Relaxed structures: Fm-3m LiBr(100) on P4/nmm SrTiN2(001)

5 cells of LiBr(100) on 5 of SrTiN2(001), with [03-1] along [120]; the film is strained by +0.8% and +0.8% in the plane and −0.3% along its normal. The learned potential PET-MAD placed the film on the substrate, for up to three pairs of terminations. DFT then relaxed up to 6 Å on each side of the interface, with the rest of the substrate held and the rest of the film rigid, and the same atoms of each slab alone.

The interface (35 Br, 35 Li, 60 N, 30 Sr and 30 Ti atoms), relaxed in r2SCAN+rVV10:
190
Lattice="3.877 7.7541 0 -7.7541 3.877 0 0 0 53.76" pbc="T T F"
Sr -3.87 1.942 6.721
Sr 0.007 1.942 6.721
Sr -3.87 5.819 6.721
Sr 0.007 5.819 6.721
Sr -3.87 9.696 6.721
N -5.812 3.877 6.877
N -1.935 3.877 6.877
N -5.812 7.754 6.877
N -1.935 7.754 6.877
N 1.942 7.754 6.877
Ti -5.814 3.88 8.693
Ti -1.937 3.88 8.693
Ti 1.94 3.88 8.693
Ti -1.937 7.757 8.693
Ti 1.941 7.757 8.693
N -0.002 0.002 9.353
N -1.942 1.941 9.354
N -3.879 3.879 9.353
N -0.002 3.879 9.353
N -5.819 5.818 9.354
N -1.942 5.818 9.354
N 1.935 5.818 9.354
N -3.879 7.756 9.353
N -0.002 7.756 9.353
N -1.942 9.695 9.354
Ti -3.877 1.94 10.01
Ti 0 1.94 10.01
Ti -3.877 5.817 10.01
Ti 0 5.817 10.01
Ti -3.877 9.694 10.01
N -3.877 1.939 11.839
N 0 1.938 11.839
N -3.877 5.816 11.839
N 0 5.816 11.839
N -3.877 9.693 11.839
Sr -5.816 3.877 11.945
Sr -1.939 3.877 11.945
Sr 1.939 3.877 11.945
Sr -1.939 7.754 11.945
Sr 1.938 7.754 11.945
Sr -3.877 1.939 14.435
Sr 0 1.938 14.435
Sr -3.877 5.816 14.435
Sr 0 5.816 14.435
Sr -3.877 9.693 14.435
N -5.816 3.877 14.542
N -1.939 3.877 14.542
N 1.939 3.877 14.542
N -1.939 7.754 14.542
N 1.938 7.754 14.542
Ti -5.816 3.877 16.37
Ti -1.939 3.877 16.37
Ti 1.939 3.877 16.37
Ti -1.939 7.754 16.37
Ti 1.938 7.754 16.37
N 0 0 17.036
N -1.939 1.938 17.036
N -3.877 3.877 17.036
N 0 3.877 17.036
N -5.816 5.816 17.036
N -1.939 5.816 17.036
N 1.939 5.816 17.036
N -3.877 7.754 17.036
N 0 7.754 17.036
N -1.939 9.693 17.036
Ti -3.877 1.939 17.703
Ti 0 1.938 17.703
Ti -3.877 5.816 17.703
Ti 0 5.816 17.703
Ti -3.877 9.693 17.703
N -3.877 1.939 19.531
N 0 1.938 19.531
N -3.877 5.816 19.531
N 0 5.816 19.531
N -3.877 9.693 19.531
Sr -5.816 3.877 19.637
Sr -1.939 3.877 19.637
Sr 1.939 3.877 19.637
Sr -1.939 7.754 19.637
Sr 1.938 7.754 19.637
Sr -3.877 1.939 22.127
Sr 0 1.938 22.127
Sr -3.877 5.816 22.127
Sr 0 5.816 22.127
Sr -3.877 9.693 22.127
N -5.816 3.877 22.234
N -1.939 3.877 22.234
N 1.939 3.877 22.234
N -1.939 7.754 22.234
N 1.938 7.754 22.234
Ti -1.938 3.877 24.046
Ti -5.819 3.874 24.058
Ti -5.812 7.757 24.058
Ti -1.942 7.757 24.058
Ti 1.942 7.751 24.058
N -1.933 1.933 24.69
N -3.882 3.872 24.691
N 0.005 3.882 24.69
N -5.815 5.815 24.698
N -1.944 5.821 24.691
N 0 7.754 24.698
N 1.957 5.817 24.766
N -3.879 7.772 24.768
N -1.956 9.691 24.768
N -3.875 11.613 24.765
Ti -3.869 1.942 25.372
Ti -0.004 1.946 25.37
Ti -3.874 5.808 25.372
Ti -0.007 5.812 25.371
Ti -3.877 9.693 25.452
N -3.83 1.932 27.172
N 0.005 1.985 27.17
N -3.883 5.769 27.173
N -0.045 5.82 27.171
Sr -5.804 3.917 27.327
Sr -1.938 3.878 27.35
Sr -5.827 7.711 27.325
Sr -1.897 7.743 27.324
Sr 1.898 7.766 27.328
N -3.877 9.694 27.331
Li -3.878 9.693 29.315
Br -7.253 4.587 30.483
Br 1.245 6.367 30.482
Br -4.411 7.113 30.48
Br -1.283 9.208 30.482
Br -1.955 3.91 30.55
Li 0.706 3.265 30.785
Li -4.618 4.56 30.782
Li -1.306 6.57 30.79
Li 1.276 9 30.777
Li -7.381 4.562 33.212
Li 1.271 6.24 33.216
Li -4.285 7.134 33.222
Li -1.302 9.336 33.218
Br -2.347 1.216 33.303
Br 0.74 3.52 33.306
Br -4.649 4.301 33.304
Br -1.566 6.604 33.307
Li -1.955 3.908 33.356
Br -3.893 9.725 33.376
Br 0.371 0.809 36.01
Li -2.343 1.196 36.01
Li 0.759 3.523 36.01
Br -1.955 3.91 36.01
Li -4.669 4.298 36.01
Br 1.147 6.237 36.01
Li -1.567 6.624 36.01
Br -4.281 7.012 36.01
Br -1.18 9.338 36.01
Li -3.894 9.726 36.01
Li 0.371 0.809 38.724
Br -2.343 1.196 38.724
Br 0.759 3.523 38.724
Li -1.955 3.91 38.724
Br -4.669 4.298 38.724
Li 1.147 6.237 38.724
Br -1.567 6.624 38.724
Li -4.281 7.012 38.724
Li -1.18 9.338 38.724
Br -3.894 9.726 38.724
Br 0.371 0.809 41.437
Li -2.343 1.196 41.437
Li 0.759 3.523 41.437
Br -1.955 3.91 41.437
Li -4.669 4.298 41.437
Br 1.147 6.237 41.437
Li -1.567 6.624 41.437
Br -4.281 7.012 41.437
Br -1.18 9.338 41.437
Li -3.894 9.726 41.437
Br -2.342 1.194 44.107
Br 0.76 3.52 44.107
Br -4.668 4.295 44.107
Br -1.566 6.621 44.107
Br -3.893 9.723 44.107
Li 0.385 0.816 44.189
Li -1.941 3.918 44.189
Li 1.16 6.244 44.189
Li -4.268 7.019 44.189
Li -1.166 9.345 44.189
Li -2.341 1.2 46.663
Li 0.76 3.526 46.663
Li -4.667 4.301 46.663
Li -1.566 6.628 46.663
Li -3.892 9.729 46.663
Br 0.372 0.807 46.892
Br -1.954 3.909 46.892
Br 1.148 6.235 46.892
Br -4.28 7.01 46.892
Br -1.179 9.336 46.892

The strained slab of Fm-3m LiBr(100) alone (35 Br and 35 Li atoms), relaxed in r2SCAN+rVV10:
70
Lattice="3.877 7.7541 0 -7.7541 3.877 0 0 0 30.24" pbc="T T F"
Br 0.367 0.812 6.952
Br -1.96 3.914 6.952
Br 1.142 6.24 6.952
Br -4.286 7.015 6.952
Br -1.184 9.342 6.952
Li -2.348 1.202 7.181
Li 0.753 3.528 7.181
Li -4.675 4.304 7.181
Li -1.573 6.63 7.181
Li -3.899 9.732 7.181
Li 0.366 0.815 9.655
Br -2.347 1.2 9.737
Br 0.754 3.527 9.737
Li -1.96 3.917 9.655
Br -4.674 4.302 9.737
Li 1.142 6.243 9.655
Br -1.572 6.628 9.737
Li -4.286 7.018 9.655
Li -1.184 9.344 9.655
Br -3.898 9.73 9.737
Br 0.365 0.814 12.406
Li -2.349 1.202 12.406
Li 0.753 3.528 12.406
Br -1.961 3.916 12.406
Li -4.675 4.304 12.406
Br 1.141 6.242 12.406
Li -1.573 6.63 12.406
Br -4.287 7.018 12.406
Br -1.186 9.344 12.406
Li -3.9 9.731 12.406
Li 0.365 0.814 15.12
Br -2.349 1.202 15.12
Br 0.753 3.528 15.12
Li -1.961 3.916 15.12
Br -4.675 4.304 15.12
Li 1.141 6.242 15.12
Br -1.573 6.63 15.12
Li -4.287 7.018 15.12
Li -1.186 9.344 15.12
Br -3.9 9.731 15.12
Br 0.365 0.814 17.833
Li -2.349 1.202 17.833
Li 0.753 3.528 17.833
Br -1.961 3.916 17.833
Li -4.675 4.304 17.833
Br 1.141 6.242 17.833
Li -1.573 6.63 17.833
Br -4.287 7.018 17.833
Br -1.186 9.344 17.833
Li -3.9 9.731 17.833
Br -2.348 1.199 20.503
Br 0.754 3.525 20.503
Br -4.674 4.301 20.503
Br -1.572 6.627 20.503
Br -3.899 9.729 20.503
Li 0.379 0.822 20.585
Li -1.947 3.923 20.585
Li 1.154 6.25 20.585
Li -4.274 7.025 20.585
Li -1.172 9.351 20.585
Li -2.347 1.205 23.059
Li 0.755 3.532 23.059
Li -4.673 4.307 23.059
Li -1.572 6.633 23.059
Li -3.898 9.735 23.059
Br 0.366 0.813 23.288
Br -1.96 3.914 23.288
Br 1.142 6.24 23.288
Br -4.286 7.016 23.288
Br -1.184 9.342 23.288
